Relaxed surfaces of PdPt2Sb2 (R-3m)

Miller indices refer to the conventional cell with roughly a = 4.1 Å, c = 21.3 Å. A slab's termination, or an adsorbate's site, needn't be the most stable one. Unless it was free, the lattice is the bulk crystal's, which may come from another functional.

A (10-14) slab (6 Pd, 12 Pt and 12 Sb atoms), relaxed in r2SCAN with the first 12 atoms held:
30
Lattice="8.0617 0 0 0 8.4773 0 0 0 23.0328" pbc="T T F"
Pd 2.015 1.917 10.058
Pd 6.046 1.917 10.058
Sb 2.015 4.519 11.133
Sb 6.046 4.519 11.133
Pt 0 6.164 11.444
Pt 4.031 6.164 11.444
Pt 2.015 8.064 11.588
Pt 6.046 8.064 11.588
Sb 0 1.231 11.9
Sb 4.031 1.231 11.9
Pd 0 3.833 12.975
Pd 4.031 3.833 12.975
Sb 0.01 3.465 7.647
Sb 4.022 2.543 8.248
Pd 0.001 0.936 8.365
Pt 2.224 4.377 8.596
Pt 5.841 4.366 8.588
Pt 8.06 6.118 8.648
Pt 4.03 6.323 8.618
Sb 1.974 7.781 8.985
Sb 6.085 7.78 8.995
Sb 0.041 6.446 14.048
Sb 3.992 6.447 14.038
Pt 4.236 1.384 14.445
Pt 7.853 1.373 14.437
Pt 6.047 7.904 14.415
Pt 2.017 8.109 14.385
Pd 2.015 4.814 14.668
Sb 6.055 3.207 14.785
Sb 2.006 2.285 15.386

A (10-14) slab with H added as an adsorbate (1 H, 6 Pd, 12 Pt and 12 Sb atoms), relaxed in r2SCAN with the first 15 atoms held:
31
Lattice="8.0617 0 0 0 8.4773 0 0 0 23.0328" pbc="T T F"
Sb 0.01 3.465 6.397
Sb 4.022 2.543 6.998
Pd 0.001 0.936 7.115
Pt 2.224 4.377 7.346
Pt 5.841 4.366 7.338
Pt 8.06 6.118 7.398
Pt 4.03 6.323 7.368
Sb 1.974 7.781 7.735
Sb 6.085 7.78 7.745
Pd 2.015 1.917 8.808
Pd 6.046 1.917 8.808
Sb 2.015 4.519 9.883
Sb 6.046 4.519 9.883
Pt 0 6.164 10.194
Pt 4.031 6.164 10.194
Pt 2.028 8.039 10.349
Pt 6.038 8.071 10.358
Sb 0.006 1.333 10.501
Sb 4.028 1.333 10.519
Pd 7.603 3.83 11.944
Pd 4.489 3.788 11.961
Pd 2.014 5.018 12.53
Sb 4.239 6.428 12.782
Sb 7.902 6.521 12.793
Pt 0.237 1.335 13.079
Pt 2.048 7.819 13.145
Pt 6.03 8.264 13.132
Pt 3.79 1.417 13.177
Sb 6.086 2.509 13.832
Sb 1.934 2.987 14.062
H 3.09 0.315 14.259

A (10-14) slab with H added as an adsorbate (1 H, 6 Pd, 12 Pt and 12 Sb atoms), relaxed in r2SCAN with the first 15 atoms held:
31
Lattice="8.0617 0 0 0 8.4773 0 0 0 23.0328" pbc="T T F"
Sb 0.01 3.465 6.397
Sb 4.022 2.543 6.998
Pd 0.001 0.936 7.115
Pt 2.224 4.377 7.346
Pt 5.841 4.366 7.338
Pt 8.06 6.118 7.398
Pt 4.03 6.323 7.368
Sb 1.974 7.781 7.735
Sb 6.085 7.78 7.745
Pd 2.015 1.917 8.808
Pd 6.046 1.917 8.808
Sb 2.015 4.519 9.883
Sb 6.046 4.519 9.883
Pt 0 6.164 10.194
Pt 4.031 6.164 10.194
Sb 0.006 1.317 10.44
Pt 2.023 8.036 10.368
Pt 6.04 8.052 10.351
Sb 4.025 1.334 10.456
Pd 4.195 3.754 11.818
Pd 7.894 3.753 11.787
Sb 4.16 6.375 12.76
Sb 7.909 6.363 12.768
Pt 0.116 1.193 13.006
Pt 3.898 1.196 13.03
Pt 6.039 8.059 13.175
Pt 2.003 7.768 13.307
Pd 2.002 4.952 13.41
Sb 6.048 2.553 13.625
Sb 1.996 2.493 14.121
H 2.004 6.551 14.413

A (10-14) slab with H added as an adsorbate (1 H, 6 Pd, 12 Pt and 12 Sb atoms), relaxed in r2SCAN with the first 15 atoms held:
31
Lattice="8.0617 0 0 0 8.4773 0 0 0 23.0328" pbc="T T F"
Sb 0.01 3.465 6.397
Sb 4.022 2.543 6.998
Pd 0.001 0.936 7.115
Pt 2.224 4.377 7.346
Pt 5.841 4.366 7.338
Pt 8.06 6.118 7.398
Pt 4.03 6.323 7.368
Sb 1.974 7.781 7.735
Sb 6.085 7.78 7.745
Pd 2.015 1.917 8.808
Pd 6.046 1.917 8.808
Sb 2.015 4.519 9.883
Sb 6.046 4.519 9.883
Pt 0 6.164 10.194
Pt 4.031 6.164 10.194
Pt 2.03 8.058 10.374
Pt 6.039 8.056 10.351
Sb 0.004 1.315 10.487
Sb 4.032 1.332 10.486
Pd 4.484 3.722 11.942
Pd 7.535 3.728 11.965
Pd 1.978 4.84 12.572
Sb 4.179 6.341 12.803
Sb 7.834 6.338 12.81
Pt 0.197 1.19 13.058
Pt 3.754 1.198 13.062
Pt 6.006 8.124 13.146
Pt 1.974 7.671 13.209
Sb 6.009 2.352 13.806
Sb 1.967 2.755 14.047
H 1.993 7.553 14.761

A (10-14) slab (6 Pd, 12 Pt and 12 Sb atoms), relaxed in r2SCAN with the first 15 atoms held:
30
Lattice="8.0617 0 0 0 8.4773 0 0 0 23.0328" pbc="T T F"
Sb 0.01 3.465 6.397
Sb 4.022 2.543 6.998
Pd 0.001 0.936 7.115
Pt 2.224 4.377 7.346
Pt 5.841 4.366 7.338
Pt 8.06 6.118 7.398
Pt 4.03 6.323 7.368
Sb 1.974 7.781 7.735
Sb 6.085 7.78 7.745
Pd 2.015 1.917 8.808
Pd 6.046 1.917 8.808
Sb 2.015 4.519 9.883
Sb 6.046 4.519 9.883
Pt 0 6.164 10.194
Pt 4.031 6.164 10.194
Pt 2.021 8.026 10.335
Pt 6.042 8.059 10.363
Sb 0.006 1.316 10.496
Sb 4.025 1.315 10.505
Pd 4.489 3.781 11.932
Pd 7.599 3.788 11.929
Pd 2.011 4.925 12.625
Sb 4.194 6.428 12.799
Sb 7.901 6.446 12.804
Pt 0.209 1.272 13.07
Pt 3.811 1.289 13.091
Pt 2.022 7.783 13.087
Pt 6.037 8.186 13.166
Sb 6.049 2.448 13.796
Sb 1.995 2.805 14.052

A (10-14) slab with S added as an adsorbate (6 Pd, 12 Pt, 1 S and 12 Sb atoms), relaxed in r2SCAN with the first 15 atoms held:
31
Lattice="8.0617 0 0 0 8.4773 0 0 0 23.0328" pbc="T T F"
Sb 0.01 3.465 6.397
Sb 4.022 2.543 6.998
Pd 0.001 0.936 7.115
Pt 2.224 4.377 7.346
Pt 5.841 4.366 7.338
Pt 8.06 6.118 7.398
Pt 4.03 6.323 7.368
Sb 1.974 7.781 7.735
Sb 6.085 7.78 7.745
Pd 2.015 1.917 8.808
Pd 6.046 1.917 8.808
Sb 2.015 4.519 9.883
Sb 6.046 4.519 9.883
Pt 0 6.164 10.194
Pt 4.031 6.164 10.194
Pt 2.024 8.072 10.352
Pt 6.042 8.083 10.356
Sb 4.035 1.353 10.6
Sb 8.056 1.355 10.613
Pd 4.554 3.905 12.038
Pd 7.569 3.916 12.031
Pd 2.03 5.22 12.337
Sb 4.297 6.575 12.776
Sb 7.825 6.588 12.779
Pt 6.058 0.004 13.098
Pt 2.031 7.856 13.063
Pt 0.359 1.547 13.243
Pt 3.701 1.552 13.249
Sb 6.065 2.64 13.906
Sb 2.021 3.418 14.137
S 2.038 0.81 14.86

A (10-14) slab with S added as an adsorbate (6 Pd, 12 Pt, 1 S and 12 Sb atoms), relaxed in r2SCAN with the first 15 atoms held:
31
Lattice="8.0617 0 0 0 8.4773 0 0 0 23.0328" pbc="T T F"
Sb 0.01 3.465 6.397
Sb 4.022 2.543 6.998
Pd 0.001 0.936 7.115
Pt 2.224 4.377 7.346
Pt 5.841 4.366 7.338
Pt 8.06 6.118 7.398
Pt 4.03 6.323 7.368
Sb 1.974 7.781 7.735
Sb 6.085 7.78 7.745
Pd 2.015 1.917 8.808
Pd 6.046 1.917 8.808
Sb 2.015 4.519 9.883
Sb 6.046 4.519 9.883
Pt 0 6.164 10.194
Pt 4.031 6.164 10.194
Pt 2.024 8.033 10.33
Pt 6.04 8.027 10.365
Sb 0.005 1.251 10.538
Sb 4.028 1.262 10.54
Pd 4.08 3.754 11.677
Pd 7.998 3.753 11.651
Sb 0.058 6.404 12.775
Sb 3.954 6.393 12.775
Pt 7.794 1.381 13.141
Pt 2.009 8.115 13.076
Pt 4.272 1.39 13.159
Pt 6.033 7.788 13.155
Pd 1.997 4.741 13.289
Sb 6.048 3.39 13.601
Sb 1.996 2.253 14.02
S 6.032 1.009 14.805

A (10-14) slab (6 Pd, 12 Pt and 12 Sb atoms), relaxed in r2SCAN with the first 15 atoms held:
30
Lattice="8.0617 0 0 0 8.4773 0 0 0 23.0328" pbc="T T F"
Sb 0.01 3.465 6.397
Sb 4.022 2.543 6.998
Pd 0.001 0.936 7.115
Pt 2.224 4.377 7.346
Pt 5.841 4.366 7.338
Pt 8.06 6.118 7.398
Pt 4.03 6.323 7.368
Sb 1.974 7.781 7.735
Sb 6.085 7.78 7.745
Pd 2.015 1.917 8.808
Pd 6.046 1.917 8.808
Sb 2.015 4.519 9.883
Sb 6.046 4.519 9.883
Pt 0 6.164 10.194
Pt 4.031 6.164 10.194
Pt 2.022 8.032 10.36
Pt 6.04 8.017 10.358
Sb 4.038 1.277 10.476
Sb 8.057 1.266 10.456
Pd 4.191 3.748 11.727
Pd 7.909 3.745 11.693
Sb 4.029 6.349 12.799
Sb 0.005 6.353 12.808
Pt 7.935 1.244 13.023
Pt 4.163 1.259 13.055
Pt 2.022 7.952 13.149
Pd 2.009 4.695 13.245
Pt 6.045 7.85 13.178
Sb 6.066 2.927 13.6
Sb 2.003 2.188 14.074
